Relaxed surfaces of Ba2TiSnO6 (Fm-3m)

Miller indices refer to the conventional cell with roughly a = 8.1 Å. A slab's termination, or an adsorbate's site, needn't be the most stable one. Unless it was free, the lattice is the bulk crystal's, which may come from another functional.

A (210) slab (12 Ba, 36 O, 6 Sn and 6 Ti atoms), relaxed in r2SCAN with the first 20 atoms held:
60
Lattice="8.1241 0 0 -4.062 9.083 0 0 0 25.8552" pbc="T T F"
O 4.062 0.93 11.533
O 0 0.887 11.618
O -1.983 5.45 11.576
Ti 0 5.45 11.576
O 1.983 5.45 11.576
Sn 4.062 5.45 11.576
Ba 2.031 2.725 12.484
Ba 6.093 2.725 12.484
O 0 7.224 12.463
O 4.062 7.309 12.505
O 0 4.563 13.35
Ti 0 0 13.392
O 1.983 0 13.392
Sn 4.062 0 13.392
O 6.141 0 13.392
O 4.062 4.52 13.435
O 0 1.774 14.279
O 4.062 1.859 14.322
Ba -2.031 6.358 14.301
Ba 2.031 6.358 14.301
O -2.067 7.128 7.654
O 2.067 7.128 7.654
Sn 0 7.439 8.048
O 4.062 2.865 8.126
O 0 3.02 8.078
Ti 4.062 7.433 8.113
Ba 2.011 4.372 8.736
Ba 6.113 4.372 8.736
O 4.062 8.992 8.826
O 4.062 0.052 8.916
Ti 4.062 1.928 9.592
O 0 6.281 9.637
O 4.062 6.389 9.55
Sn 0 1.899 9.696
O 2.062 1.841 9.858
O 6.062 1.841 9.858
O 4.062 3.67 10.646
Ba -1.991 8.317 10.745
Ba 1.991 8.317 10.745
O 0 3.736 10.774
O 4.062 8.16 15.125
Ti 4.062 3.493 15.202
Sn 0 3.608 15.196
O 2.093 3.662 15.222
O 6.031 3.662 15.222
O 0 8.136 15.201
O 0 5.427 16.208
O 4.062 5.454 16.338
Ba 1.983 0.936 16.451
Ba 6.141 0.936 16.451
Ti 0 7.428 16.904
O 4.062 2.887 16.957
Sn 4.062 7.339 16.981
O 0 2.832 17.08
O -1.939 7.043 17.128
O 1.939 7.043 17.128
Ba 2.013 4.467 17.71
Ba 6.111 4.467 17.71
O 0 8.903 17.804
O 4.062 9.005 17.922
